Relaxed surfaces of Pt3Fe2Bi (I4/mmm)

Miller indices refer to the conventional cell with roughly a = 3.9 Å, c = 26.5 Å. A slab's termination, or an adsorbate's site, needn't be the most stable one. Unless it was free, the lattice is the bulk crystal's, which may come from another functional.

A (001) slab (4 Bi, 8 Fe and 12 Pt atoms), relaxed in r2SCAN:
24
Lattice="3.8947 0 0 0 3.8947 0 0 0 39.8115" pbc="T T F"
Bi 1.947 1.947 7.254
Pt 1.947 0 9.245
Pt 0 1.947 9.245
Fe 0 0 11.023
Fe 1.947 1.947 11.074
Pt 1.947 0 12.889
Pt 0 1.947 12.889
Fe 1.947 1.947 14.715
Fe 0 0 14.751
Pt 1.947 0 16.537
Pt 0 1.947 16.537
Bi 1.947 1.947 18.553
Bi 0 0 21.258
Pt 1.947 0 23.274
Pt 0 1.947 23.274
Fe 0 0 25.096
Fe 1.947 1.947 25.06
Pt 1.947 0 26.922
Pt 0 1.947 26.922
Fe 0 0 28.737
Fe 1.947 1.947 28.788
Pt 1.947 0 30.566
Pt 0 1.947 30.566
Bi 0 0 32.558
